Relaxed point defects in CsGaSTe (C2/c)

Each is one defect in a periodic cell, named by the atoms that it adds and removes. Nearby atoms may have rearranged, and its site needn't be the most stable one. Unless it was free, the lattice is the bulk crystal's, which may come from another functional.

One interstitial S atom (Cs16Ga16S17Te16, charge -1, atomic moments summing to 0.6 μB), loosely relaxed in r2SCAN:
65
Lattice="11.4777 0 0.0066 0 11.4784 0 -2.8598 0 16.9791" pbc="T T T"
S 0.03 11.388 0.39
Te 10.872 7.704 1.211
Te 5.143 2.197 1.307
Te 7.959 5.03 1.548
Te 2.759 10.344 1.621
Cs 7.942 10.845 1.903
Cs 2.242 5.045 2.068
Ga 0.221 9.949 2.157
Cs 10.698 2.474 2.288
Cs 5.252 7.672 2.255
Ga 3.837 0.765 3.052
Ga 6.487 3.525 3.106
Ga 9.541 6.498 3.085
S 10.762 10.753 4.086
S 2.394 2.1 4.226
S 8.177 7.935 4.233
S 2.293 7.702 4.292
S 5.241 10.912 4.29
S 7.851 2.182 4.352
S 5.088 4.824 4.362
S -0.619 5.184 4.396
Ga 9.565 9.296 5.422
Ga 0.916 6.534 5.516
Ga 6.537 0.774 5.593
Ga 3.701 3.443 5.568
Cs 2.162 10.602 6.181
Cs -0.607 2.11 6.439
Cs 7.991 5.111 6.531
Cs 4.997 7.791 6.458
Te 8.085 10.742 7.058
Te 2.163 4.842 7.153
Te -0.553 7.973 7.203
Te 5.068 2.074 7.307
Te 3.495 9.319 9.72
Te 9.241 3.537 9.754
Te 0.589 0.701 9.927
Te 6.371 6.462 9.938
Cs 6.397 0.657 10.532
Cs 0.653 6.394 10.469
Cs 9.272 9.309 10.531
Cs 3.511 3.541 10.564
Ga -0.88 2.179 11.518
Ga 7.863 4.945 11.466
Ga 4.857 7.959 11.477
Ga 2.09 10.682 11.457
S 3.417 0.558 12.725
S 6.5 3.598 12.718
S 9.237 6.299 12.7
S 3.493 6.595 12.724
S 0.754 9.307 12.714
S 9.219 0.835 12.781
S 0.465 3.549 12.767
S 6.193 9.324 12.753
Ga 7.849 2.23 13.983
Ga -0.894 4.955 13.978
Ga 2.103 7.94 13.968
Ga 4.801 10.696 13.963
Cs -2.239 9.233 14.81
Cs 3.425 3.616 14.871
Cs 6.313 6.436 14.978
Cs 0.441 0.694 15.188
Te 6.162 0.875 15.451
Te 0.62 6.445 15.524
Te -2.292 3.628 15.732
Te 3.454 9.314 15.722

One interstitial Te atom (Cs16Ga16S16Te17, charge -2), loosely relaxed in r2SCAN:
65
Lattice="11.4777 0 0.0066 0 11.4784 0 -2.8598 0 16.9791" pbc="T T T"
Te 7.122 7.238 0.325
Te 10.968 7.741 1.248
Te 5.039 1.999 1.351
Te 2.236 10.567 1.593
Te 8.588 4.075 1.761
Cs 7.871 10.627 1.877
Cs 2.13 4.974 2.127
Cs -0.311 1.703 2.207
Ga 8.737 6.681 2.218
Cs 4.652 7.937 2.57
Ga 3.692 0.66 3.122
Ga 6.538 3.255 3.094
Ga 0.673 9.046 3.13
S 7.947 7.779 4.147
S 5.158 4.723 4.241
S 2.371 2.083 4.347
S -0.57 4.942 4.332
S 10.723 10.435 4.283
S 7.748 1.839 4.435
S 4.966 10.778 4.442
S 1.97 7.806 4.538
Ga 9.349 9.019 5.449
Ga 3.768 3.458 5.559
Ga 0.599 6.261 5.609
Ga 6.372 0.595 5.707
Cs 8.033 4.975 6.263
Cs -0.653 2.135 6.382
Cs 5.078 7.767 6.494
Cs 2.035 10.7 6.539
Te 7.89 10.484 7.117
Te 2.352 4.983 7.158
Te -0.813 7.738 7.307
Te 5.018 2.078 7.375
Te 9.34 3.69 9.671
Te 3.625 9.436 9.699
Te 0.678 0.858 9.855
Te 6.449 6.611 9.97
Cs 0.838 6.556 10.448
Cs 6.561 0.79 10.453
Cs 3.648 3.777 10.644
Cs 9.32 9.421 10.564
Ga -0.773 2.359 11.434
Ga 7.991 5.07 11.415
Ga 2.208 10.86 11.382
Ga 4.949 8.128 11.52
S 3.608 0.845 12.454
S -2.074 6.444 12.585
S 0.801 9.476 12.55
S -2.128 1.002 12.694
S 0.591 3.736 12.663
S 6.635 3.71 12.669
S 3.6 6.83 12.824
S 6.271 9.525 12.756
Ga 4.852 10.983 13.846
Ga -0.75 5.124 13.917
Ga 7.972 2.356 13.95
Ga 2.166 8.237 13.958
Cs 6.697 6.575 14.786
Cs 0.571 1.131 14.919
Cs -2.061 9.491 14.96
Te 6.462 0.849 15.438
Cs 3.708 3.987 15.384
Te 0.705 6.634 15.458
Te 3.126 10.072 15.515
Te -2.178 3.787 15.677

One interstitial Te atom (Cs16Ga16S16Te17, charge -1, atomic moments summing to 0.6 μB), relaxed in r2SCAN:
65
Lattice="11.4777 0 0.0066 0 11.4784 0 -2.8598 0 16.9791" pbc="T T T"
Te 6.996 6.893 0.195
Te 5.041 2.085 1.337
Te 10.785 7.815 1.32
Te 2.116 10.707 1.551
Te 8.318 4.449 1.749
Cs 2.176 5.023 2.008
Cs 7.847 10.509 1.965
Cs 10.919 1.84 2.09
Cs 4.642 8.036 2.453
Ga 3.631 0.745 3.069
Ga 6.423 3.366 3.145
Ga 9.425 6.415 3.072
Ga 0.613 9.167 3.091
S 2.26 2.137 4.277
S 5.038 4.801 4.288
S 8.001 7.757 4.282
S 10.685 10.525 4.32
S 7.705 1.956 4.414
S -0.651 5.111 4.362
S 4.922 10.855 4.382
S 1.948 7.882 4.451
Ga 3.644 3.469 5.533
Ga 9.326 9.138 5.542
Ga 6.323 0.664 5.656
Ga 0.618 6.467 5.654
Cs -0.753 2.098 6.379
Cs 7.852 4.957 6.485
Cs 4.995 7.802 6.466
Cs 2.048 10.763 6.532
Te 2.18 4.96 7.117
Te 7.818 10.585 7.133
Te 4.93 2.098 7.333
Te -0.823 7.822 7.348
Te 9.411 3.646 9.67
Te 3.651 9.431 9.682
Te 0.718 0.819 9.854
Te 6.483 6.564 9.895
Cs 6.567 0.815 10.46
Cs 0.85 6.55 10.49
Cs 3.64 3.732 10.612
Cs 9.375 9.435 10.598
Ga 8.014 5.032 11.372
Ga 2.257 10.834 11.386
Ga -0.717 2.318 11.45
Ga 5.012 8.091 11.453
S 3.628 0.791 12.524
S -2.062 6.4 12.55
S 6.672 3.68 12.649
S 0.906 9.457 12.632
S -2.077 0.971 12.713
S 0.634 3.685 12.688
S 3.664 6.739 12.713
S 6.362 9.498 12.653
Ga 4.95 10.907 13.837
Ga 8.016 2.34 13.942
Ga -0.73 5.099 13.895
Ga 2.264 8.104 13.924
Cs 6.699 6.571 14.746
Cs 0.794 0.877 14.916
Cs -2.076 9.449 14.912
Cs 3.66 3.856 15.079
Te 6.492 0.843 15.435
Te 0.712 6.603 15.429
Te 3.5 9.672 15.586
Te -2.103 3.726 15.666

One interstitial Cs atom (Cs17Ga16S16Te16, charge +1), loosely relaxed in r2SCAN:
65
Lattice="11.4777 0 0.0066 0 11.4784 0 -2.8598 0 16.9791" pbc="T T T"
Cs 5.456 5.609 0.332
Te 5.328 2.075 1.272
Te 10.811 8.061 1.342
Te 8.543 4.758 1.634
Te 2.206 10.926 1.555
Cs 1.928 5.257 2.068
Cs 8.034 10.832 2.069
Cs 10.978 2.047 2.211
Cs 4.9 8.482 2.471
Ga 3.76 0.958 3.065
Ga 6.697 3.492 3.051
Ga 9.55 6.653 3.145
Ga 0.695 9.425 3.102
S 5.236 4.992 4.041
S 2.432 2.397 4.224
S 8.088 7.988 4.296
S 7.942 2.171 4.395
S -0.579 5.349 4.442
S 2.074 8.092 4.351
S -0.682 10.744 4.361
S 5.065 11.116 4.416
Ga 3.841 3.751 5.416
Ga 9.428 9.355 5.581
Ga 6.499 0.927 5.653
Ga 0.767 6.723 5.66
Cs -0.573 2.318 6.478
Cs 7.958 5.195 6.549
Cs 5.143 8.035 6.514
Cs 2.214 10.977 6.578
Te 2.404 5.24 7.043
Te 7.948 10.84 7.151
Te 5.148 2.443 7.261
Te -0.645 8.083 7.356
Te 9.2 3.504 9.721
Te 3.428 9.21 9.774
Te 0.613 0.756 9.955
Te 6.194 6.381 9.964
Cs 6.319 0.63 10.499
Cs 3.418 3.577 10.512
Cs 0.578 6.402 10.526
Cs 9.169 9.303 10.629
Ga 7.777 4.885 11.397
Ga 2.078 10.666 11.445
Ga -0.886 2.233 11.512
Ga 4.748 7.865 11.576
S 9.09 6.262 12.635
S 3.47 0.476 12.731
S 9.225 0.851 12.74
S 6.466 3.512 12.693
S 0.679 9.384 12.697
S 0.442 3.615 12.786
S 6.136 9.224 12.798
S 3.355 6.553 12.874
Ga -1.036 4.954 13.918
Ga 7.834 2.19 13.97
Ga 1.96 8.009 13.981
Ga 4.807 10.616 14.027
Cs 3.614 3.296 14.569
Cs -2.486 9.56 14.881
Cs 0.596 0.674 15.011
Cs 6.452 6.376 15
Te 0.013 6.877 15.342
Te 6.287 0.725 15.526
Te -2.276 3.547 15.734
Te 3.402 9.256 15.802

One interstitial Ga atom (Cs16Ga17S16Te16, charge +3), relaxed in r2SCAN:
65
Lattice="11.4777 0 0.0066 0 11.4784 0 -2.8598 0 16.9791" pbc="T T T"
Ga 4.999 10.969 1.013
Te 4.952 2.149 1.109
Te 11.094 7.628 1.199
Te 2.313 10.645 1.313
Te 8.055 4.863 1.377
Cs 8.581 10.474 1.895
Cs 10.86 2.164 2.01
Cs 2.212 4.932 1.986
Cs 5.251 7.416 2.178
Ga 6.603 3.384 2.933
Ga 9.592 6.341 2.944
Ga 3.481 0.861 2.979
Ga 0.879 8.928 3.032
S 5.177 10.823 3.552
S 7.946 1.936 4.006
S 5.117 4.605 4.145
S 8.23 7.75 4.097
S -0.562 4.995 4.23
S -0.399 10.427 4.168
S 2.205 2.074 4.27
S 2.262 7.688 4.297
Ga 6.573 0.564 5.16
Ga 9.611 9.065 5.363
Ga 3.75 3.329 5.478
Ga 0.799 6.34 5.5
Cs 7.935 4.969 6.423
Cs -0.735 2.056 6.512
Cs 5.064 7.791 6.591
Cs 2.071 10.604 6.643
Te 7.967 10.546 6.749
Te 5.076 1.689 6.959
Te 2.314 4.841 7.029
Te -0.621 7.726 7.192
Te 9.236 3.759 9.739
Te 3.533 9.458 9.918
Te 0.629 0.848 10.022
Te 6.29 6.657 10.14
Cs 6.397 0.782 10.515
Cs 9.258 9.402 10.526
Cs 3.543 3.652 10.582
Cs 0.735 6.562 10.568
Ga -0.907 2.399 11.492
Ga 7.872 5.095 11.515
Ga 2.108 10.843 11.579
Ga 4.826 8.148 11.736
S 9.185 1 12.702
S 6.495 3.715 12.728
S 0.485 3.757 12.733
S 9.247 6.457 12.749
S 3.407 0.75 12.885
S 0.705 9.536 12.854
S 3.481 6.875 13.091
S 6.112 9.487 13.084
Ga 7.862 2.375 13.961
Ga -0.888 5.094 13.984
Ga 1.91 8.128 14.119
Ga 4.842 11.031 14.135
Cs 0.438 0.982 14.805
Cs 3.459 3.812 14.839
Cs -2.319 9.505 14.828
Cs 6.502 6.433 15.007
Te 6.322 1.029 15.623
Te 0.489 6.634 15.643
Te -2.23 3.693 15.732
Te 3.378 9.572 16.109

One interstitial Ga atom (Cs16Ga17S16Te16, charge +1), relaxed in r2SCAN:
65
Lattice="11.4777 0 0.0066 0 11.4784 0 -2.8598 0 16.9791" pbc="T T T"
Ga 10.826 10.7 1.196
Te 4.928 2.27 1.266
Te 10.991 7.778 1.265
Te 7.814 5.133 1.447
Te 2.302 10.595 1.475
Cs 7.496 10.983 1.95
Cs 2.222 5.002 1.982
Cs 10.564 2.542 2.096
Cs 5.055 7.803 2.058
Ga 3.608 0.858 3.026
Ga 6.336 3.613 3.025
Ga 9.358 6.578 3.001
Ga 0.892 9.083 3.138
S 8.033 8.021 4.142
S -0.584 10.56 4.114
S 2.221 2.194 4.234
S 7.691 2.22 4.232
S 4.964 4.93 4.291
S 10.735 5.246 4.257
S 4.955 10.971 4.273
S 2.164 7.76 4.394
Ga 9.424 9.312 5.411
Ga 6.353 0.846 5.504
Ga 3.602 3.535 5.507
Ga 0.642 6.5 5.583
Cs -0.723 2.141 6.417
Cs 7.874 5.068 6.507
Cs 5.104 7.925 6.481
Cs 2.161 10.816 6.555
Te 7.951 10.829 6.949
Te 2.087 4.954 7.099
Te -0.743 7.969 7.209
Te 4.991 2.192 7.257
Te 9.354 3.556 9.728
Te 3.617 9.294 9.726
Te 0.743 0.713 9.932
Te 6.461 6.423 9.939
Cs 6.479 0.694 10.483
Cs 0.724 6.434 10.484
Cs 9.316 9.329 10.522
Cs 3.586 3.579 10.591
Ga -0.753 2.203 11.474
Ga 7.969 4.916 11.465
Ga 4.969 7.924 11.476
Ga 2.246 10.68 11.456
S 3.605 0.544 12.727
S -2.114 0.835 12.711
S 0.589 3.561 12.742
S 6.615 3.556 12.723
S 9.33 6.271 12.719
S 3.603 6.569 12.724
S 0.891 9.307 12.7
S 6.335 9.277 12.721
Ga 7.989 2.192 13.945
Ga 4.964 10.641 13.946
Ga -0.773 4.934 13.971
Ga 2.23 7.93 13.953
Cs -2.057 9.234 14.712
Cs 0.719 0.684 14.94
Cs 3.615 3.569 14.867
Cs 6.449 6.429 14.948
Te 6.5 0.653 15.462
Te 0.735 6.437 15.506
Te -2.15 3.552 15.715
Te 3.597 9.289 15.711

One interstitial Ga atom (Cs16Ga17S16Te16, charge +2, atomic moments summing to 0.6 μB), loosely relaxed in r2SCAN:
65
Lattice="11.4777 0 0.0066 0 11.4784 0 -2.8598 0 16.9791" pbc="T T T"
Ga 5.026 10.853 1.11
Te 4.949 2.147 1.214
Te 11.021 7.68 1.22
Te 8.04 4.859 1.394
Te 2.216 10.742 1.396
Cs 8.462 10.494 1.9
Cs 2.184 4.977 1.985
Cs 10.804 2.157 2.054
Cs 5.254 7.446 2.112
Ga 6.566 3.408 2.989
Ga 9.542 6.373 2.966
Ga 0.824 9.034 3.025
Ga 3.496 0.878 3.089
S 5.048 10.882 3.949
S 7.865 1.953 4.119
S 8.185 7.783 4.143
S 5.104 4.689 4.187
S -0.502 10.479 4.194
S 2.202 2.174 4.319
S -0.596 5.049 4.256
S 2.194 7.741 4.272
Ga 6.475 0.634 5.353
Ga 9.53 9.139 5.421
Ga 3.72 3.441 5.532
Ga 0.77 6.404 5.512
Cs -0.732 2.063 6.515
Cs 7.932 4.988 6.467
Cs 5.075 7.824 6.501
Cs 2.134 10.671 6.558
Te 7.933 10.602 6.898
Te 5.071 1.922 7.131
Te 2.279 4.955 7.086
Te -0.645 7.795 7.208
Te 9.271 3.703 9.751
Te 3.553 9.42 9.813
Te 0.656 0.823 9.978
Te 6.359 6.587 10.015
Cs 6.416 0.778 10.526
Cs 0.698 6.529 10.536
Cs 9.263 9.402 10.538
Cs 3.544 3.668 10.572
Ga -0.864 2.336 11.491
Ga 7.892 5.064 11.494
Ga 2.152 10.803 11.509
Ga 4.876 8.074 11.585
S 9.228 0.966 12.721
S 0.493 3.71 12.742
S 6.523 3.695 12.725
S 9.253 6.42 12.746
S 3.474 0.692 12.799
S 0.769 9.467 12.771
S 3.514 6.744 12.87
S 6.205 9.427 12.883
Ga 7.872 2.329 13.965
Ga -0.859 5.077 13.989
Ga 2.044 8.059 14.011
Ga 4.882 10.885 14.028
Cs 0.518 0.905 14.83
Cs 3.5 3.741 14.838
Cs -2.262 9.452 14.821
Cs 6.456 6.452 14.978
Te 6.35 0.903 15.562
Te 0.583 6.599 15.58
Te -2.229 3.674 15.712
Te 3.497 9.42 15.822

S in place of one Cs atom (Cs15Ga16S17Te16, charge +1), loosely relaxed in r2SCAN:
64
Lattice="11.4777 0 0.0066 0 11.4784 0 -2.8598 0 16.9791" pbc="T T T"
Te 4.872 2.309 1.205
Te 7.877 5.092 1.403
Te 10.463 8.302 1.466
Te 2.199 10.802 1.495
Cs 7.627 11.03 1.8
Cs 2.168 5.117 1.954
Cs 5.032 7.909 2.039
Cs 10.779 2.205 2.199
Ga 6.299 3.65 2.919
Ga 3.688 0.859 3.026
Ga 9.312 6.519 3.02
Ga 0.844 9.228 2.989
S 10.4 10.49 4.043
S 7.715 2.281 4.07
S -0.669 5.252 4.142
S 4.986 4.957 4.249
S 2.303 2.169 4.251
S 7.819 7.712 4.35
S 5.07 10.963 4.277
S 2.071 7.969 4.353
Ga 6.371 1.014 5.34
Ga 3.636 3.563 5.475
Ga 0.685 6.501 5.484
Ga 9.278 8.922 5.481
S 10.395 0.41 5.693
Cs 8.219 4.766 6.538
Cs 4.913 7.678 6.538
Cs 2.193 11.017 6.643
Te 8.334 11.145 6.758
Te 2.105 4.991 7.046
Te 5.127 2.264 7.221
Te -0.636 7.966 7.221
Te 9.394 3.534 9.804
Te 3.659 9.334 9.766
Te 0.729 0.708 10.003
Te 6.538 6.457 9.961
Cs 6.517 0.72 10.607
Cs 3.583 3.57 10.618
Cs 0.734 6.386 10.555
Cs 9.378 9.323 10.716
Ga 8.014 4.921 11.515
Ga 5.018 7.943 11.506
Ga 2.247 10.695 11.509
Ga -0.744 2.2 11.574
S 3.63 6.583 12.732
S 0.896 9.29 12.727
S 3.626 0.557 12.766
S -2.125 0.845 12.814
S 0.613 3.571 12.816
S 6.62 3.587 12.767
S -2.119 6.304 12.769
S 6.366 9.313 12.765
Ga 7.977 2.229 14.023
Ga -0.763 4.949 14.029
Ga 2.244 7.927 13.968
Ga 5.004 10.686 14.006
Cs 3.631 3.594 14.874
Cs -2.111 9.318 14.937
Cs 0.74 0.663 14.955
Cs 6.502 6.441 14.975
Te 0.739 6.467 15.548
Te 6.491 0.709 15.553
Te 3.63 9.267 15.717
Te -2.149 3.589 15.786

S in place of one Cs atom (Cs15Ga16S17Te16, charge -1), loosely relaxed in r2SCAN:
64
Lattice="11.4777 0 0.0066 0 11.4784 0 -2.8598 0 16.9791" pbc="T T T"
Te 5.005 2.16 1.159
Te 10.799 7.856 1.159
Te 7.94 4.93 1.372
Te 2.101 10.763 1.372
Cs 7.898 10.75 1.92
Cs 2.213 5.062 1.961
Cs 5.025 7.869 2.03
Cs 10.777 2.128 2.289
Ga 3.615 0.78 2.899
Ga 6.396 3.484 2.918
Ga 9.427 6.457 2.892
Ga 0.645 9.233 2.925
S 7.704 2.046 4.12
S 2.323 2.2 4.124
S -0.645 5.158 4.122
S 8.006 7.761 4.133
S 10.671 10.546 4.113
S 5.092 4.861 4.199
S 2.008 7.933 4.217
S 4.929 10.859 4.15
Ga 6.274 0.779 5.34
Ga 9.396 9.116 5.322
Ga 3.671 3.524 5.411
Ga 0.662 6.511 5.418
Cs 4.869 7.746 6.41
Cs 8.195 4.6 6.452
Cs 1.59 11.171 6.556
Te 7.658 10.496 6.789
Te 2.139 4.983 6.961
Te 4.987 2.107 7.167
Te -0.766 7.845 7.158
S 9.115 0.398 8.006
Te 3.683 9.434 9.728
Te 9.502 3.73 9.843
Te 6.583 6.539 9.964
Te 0.879 0.89 10.075
Cs 6.604 0.83 10.465
Cs 0.768 6.499 10.495
Cs 9.496 9.482 10.53
Cs 3.696 3.663 10.554
Ga 8.069 5.039 11.54
Ga 5.04 8.033 11.467
Ga 2.334 10.781 11.522
Ga -0.684 2.326 11.582
S 3.666 6.655 12.705
S 0.958 9.392 12.736
S 6.404 9.377 12.74
S 3.699 0.63 12.799
S -2.064 0.943 12.787
S 6.674 3.659 12.756
S -2.085 6.409 12.818
S 0.662 3.679 12.858
Ga 8.016 2.286 14.013
Ga 2.299 8.002 13.961
Ga 5.08 10.75 14.008
Ga -0.734 5.036 14.062
Cs 3.679 3.636 14.899
Cs 6.477 6.487 14.947
Cs -2.089 9.395 14.868
Cs 0.76 0.728 14.96
Te 0.803 6.549 15.55
Te 6.557 0.766 15.568
Te 3.672 9.345 15.712
Te -2.136 3.652 15.78

S in place of one Cs atom (Cs15Ga16S17Te16, charge -3), loosely relaxed in r2SCAN:
64
Lattice="11.4777 0 0.0066 0 11.4784 0 -2.8598 0 16.9791" pbc="T T T"
Te 4.99 2.172 1.12
Te 10.77 7.944 1.129
Te 8.015 4.895 1.442
Te 1.961 10.953 1.441
Cs 2.108 5.057 1.948
Cs 7.901 10.859 1.946
Cs 4.976 7.919 2.061
Ga 3.636 0.834 2.936
Ga 6.327 3.521 2.921
Ga 9.413 6.583 2.908
Ga 0.603 9.295 2.954
Cs 10.697 2.223 3.192
S 7.966 7.862 4.13
S 7.531 2.088 4.202
S 2.409 2.296 4.168
S 5.05 4.959 4.155
S -0.636 5.373 4.182
S 2.028 8.032 4.205
S 10.615 10.516 4.192
S 4.899 10.883 4.181
Ga 6.252 0.721 5.491
Ga 3.699 3.638 5.471
Ga 0.709 6.655 5.49
Ga 9.267 9.209 5.473
Cs 8.116 4.808 6.351
Cs 4.999 7.906 6.421
Cs 1.544 11.363 6.605
S -0.901 2.33 6.995
Te 2.285 5.212 6.999
Te 7.695 10.623 7.003
Te 4.965 2.184 7.232
Te -0.773 7.927 7.226
Te 9.663 3.26 9.148
Te 3.63 9.292 9.779
Te 6.604 6.331 9.981
Te 0.806 0.645 10.116
Cs 6.543 0.776 10.475
Cs 0.635 6.354 10.489
Cs 3.566 3.548 10.585
Cs 9.354 9.344 10.576
Ga -0.864 2.3 11.384
Ga 8.319 4.611 11.389
Ga 5.065 7.85 11.421
Ga 2.291 10.632 11.58
S 9.311 0.871 12.694
S 0.545 3.591 12.725
S 3.648 6.525 12.711
S 6.379 9.259 12.728
S 3.677 0.505 12.828
S 6.552 3.524 12.781
S -2.102 6.357 12.83
S 0.932 9.232 12.811
Ga 7.921 2.191 13.972
Ga -0.788 4.96 14.018
Ga 2.299 7.845 14.005
Ga 5.074 10.624 14.024
Cs 0.673 0.708 14.873
Cs 3.675 3.508 14.86
Cs 6.537 6.321 14.884
Cs -2.081 9.302 14.858
Te 6.591 0.587 15.579
Te 0.868 6.319 15.584
Te -2.134 3.507 15.743
Te 3.68 9.214 15.75

S in place of one Cs atom (Cs15Ga16S17Te16, charge -2, atomic moments summing to 0.6 μB), relaxed in r2SCAN:
64
Lattice="11.4777 0 0.0066 0 11.4784 0 -2.8598 0 16.9791" pbc="T T T"
Te 5.017 2.14 1.118
Te 10.837 7.773 1.103
Te 7.945 4.848 1.341
Te 2.099 10.721 1.368
Cs 2.234 5.049 1.948
Cs 7.864 10.718 1.942
Cs 5.033 7.841 2.075
Cs 10.763 2.079 2.205
Ga 9.452 6.379 2.838
Ga 3.633 0.749 2.87
Ga 6.396 3.431 2.918
Ga 0.646 9.16 2.901
S 2.327 2.222 4.008
S 8.012 7.661 4.044
S 10.632 10.448 4.038
S 7.709 2.01 4.125
S -0.647 5.075 4.099
S 4.957 10.84 4.073
S 5.108 4.83 4.2
S 2.008 7.841 4.162
Ga 9.3 9.066 5.29
Ga 6.329 0.667 5.367
Ga 3.681 3.465 5.374
Ga 0.651 6.455 5.386
Cs 4.786 7.892 6.361
Cs 8.14 4.503 6.524
Cs 0.547 0.766 6.6
Te 7.668 10.412 6.791
Te 2.14 4.93 6.925
Te 4.911 1.999 7.119
Te -0.79 7.79 7.095
S 9.045 1.31 8.219
Te 3.703 9.41 9.79
Te 9.567 3.743 9.876
Te 6.656 6.531 10.005
Te 0.99 0.883 10.183
Cs 9.517 9.81 10.202
Cs 6.55 0.816 10.435
Cs 3.751 3.729 10.505
Cs 0.742 6.548 10.489
Ga 5.087 8.008 11.491
Ga -0.651 2.313 11.616
Ga 8.144 5.041 11.602
Ga 2.399 10.74 11.614
S 3.69 6.615 12.703
S -2.051 0.916 12.784
S 6.709 3.641 12.78
S 0.987 9.34 12.766
S 6.46 9.341 12.771
S 3.761 0.585 12.886
S 0.694 3.677 12.888
S -2.046 6.428 12.915
Ga 8.052 2.266 14.025
Ga 2.334 7.947 13.98
Ga -0.692 5.024 14.105
Ga 5.137 10.683 14.065
Cs 3.7 3.582 14.892
Cs -2.05 9.358 14.863
Cs 0.782 0.69 14.976
Cs 6.498 6.439 14.971
Te 6.618 0.724 15.592
Te 0.872 6.495 15.596
Te 3.725 9.261 15.75
Te -2.082 3.603 15.807

S in place of one Ga atom (Cs16Ga15S17Te16, charge +3), relaxed in r2SCAN:
64
Lattice="11.4777 0 0.0066 0 11.4784 0 -2.8598 0 16.9791" pbc="T T T"
Te 5.026 2.172 1.267
Te 10.763 7.898 1.267
Te 7.907 5.016 1.497
Te 2.165 10.752 1.506
Cs 7.912 10.78 2.019
Cs 10.776 2.119 2.145
Cs 2.181 5.046 2.051
Cs 5.038 7.876 2.12
Ga 3.678 0.789 3.023
Ga 6.39 3.53 3.03
Ga 9.407 6.528 3.025
Ga 0.64 9.252 3.028
S 2.305 2.168 4.231
S 5.017 4.899 4.247
S -0.705 5.163 4.243
S 8.024 7.905 4.229
S 5.045 10.901 4.245
S 7.751 2.154 4.254
S 2.004 7.886 4.26
S 10.748 10.618 4.257
Ga 6.391 0.789 5.494
Ga 3.653 3.536 5.481
Ga 0.644 6.523 5.497
Ga 9.369 9.265 5.486
Cs -0.711 2.148 6.3
Cs 5.007 7.908 6.335
Cs 2.146 10.785 6.346
Cs 7.871 5.042 6.353
Te 2.137 5.008 7.036
Te 7.897 10.778 7.041
Te 5.017 2.172 7.235
Te -0.755 7.885 7.234
Te 3.448 9.488 9.723
Te 9.31 3.658 9.846
Te 6.453 6.475 9.832
Te 0.771 0.682 10.122
Cs 6.364 0.668 10.405
Cs 0.773 6.552 10.4
Cs 3.6 3.653 10.455
Cs 9.269 9.327 10.465
Ga 4.93 8.003 11.411
S -0.84 2.297 11.497
Ga 7.822 5.106 11.569
Ga 2.27 10.653 11.755
S 3.626 6.587 12.596
S 6.333 9.299 12.615
S -2.098 1.11 12.666
S 0.333 3.546 12.699
S 6.498 3.63 12.673
S 9.275 6.43 12.704
S 0.849 9.267 12.825
S 3.64 0.589 12.853
Ga 2.308 7.884 13.939
Ga 7.847 2.414 14.01
Ga -0.994 5.067 14.022
Ga 5.022 10.602 13.959
Cs 6.3 6.596 15.063
Cs 0.674 0.723 15.166
Cs 3.973 3.309 15.18
Cs -1.811 9.008 15.173
Te 6.884 0.412 15.328
Te 1.024 6.025 15.317
Te 3.583 9.306 15.72
Te -2.348 3.761 15.766

S in place of one Ga atom (Cs16Ga15S17Te16, charge +1), loosely relaxed in r2SCAN:
64
Lattice="11.4777 0 0.0066 0 11.4784 0 -2.8598 0 16.9791" pbc="T T T"
Te 5.03 2.167 1.267
Te 10.783 7.895 1.271
Te 7.9 5.018 1.47
Te 2.155 10.764 1.467
Cs 2.166 5.043 1.973
Cs 7.897 10.779 2.017
Cs 10.738 2.137 2.172
Cs 5.018 7.898 2.163
Ga 3.656 0.787 3.005
Ga 6.392 3.539 3.016
Ga 9.399 6.523 3.005
Ga 0.661 9.274 3.014
S 2.299 2.174 4.229
S 5.007 4.897 4.239
S -0.703 5.172 4.24
S 8.038 7.907 4.229
S 10.754 10.629 4.247
S 7.738 2.157 4.258
S 2.009 7.895 4.255
S 5.025 10.915 4.252
Ga 6.383 0.793 5.505
Ga 3.652 3.533 5.482
Ga 0.649 6.53 5.495
Ga 9.384 9.273 5.484
Cs -0.7 2.146 6.37
Cs 7.876 5.046 6.45
Cs 5.034 7.893 6.403
Cs 2.146 10.779 6.474
Te 2.152 5.021 7.03
Te 7.89 10.764 7.034
Te 5.007 2.168 7.243
Te -0.742 7.897 7.231
Te 9.283 3.513 9.689
Te 3.66 9.356 9.751
Te 0.836 0.837 9.999
Te 6.594 6.564 9.99
Cs 0.805 6.501 10.385
Cs 6.4 0.633 10.473
Cs 3.697 3.686 10.499
Cs 9.413 9.452 10.491
Ga -0.89 2.136 11.434
Ga 7.892 4.827 11.423
Ga 5.003 7.994 11.528
Ga 2.276 10.709 11.51
S 9.3 0.8 12.742
S 6.563 3.538 12.729
S 0.451 3.63 12.672
S -2.085 6.164 12.654
S 3.623 6.598 12.713
S 0.877 9.336 12.699
S 3.595 0.583 12.8
S 6.336 9.327 12.823
S -0.806 4.921 13.86
Ga 2.247 7.97 13.917
Ga 7.901 2.143 13.969
Ga 4.955 10.696 14.053
Cs 0.722 0.654 15.031
Cs 3.622 3.587 14.984
Cs 6.412 6.445 15.035
Cs -2.14 9.348 14.98
Te 6.46 0.716 15.612
Te 0.824 6.56 15.566
Te -2.275 3.458 15.754
Te 3.559 9.285 15.751
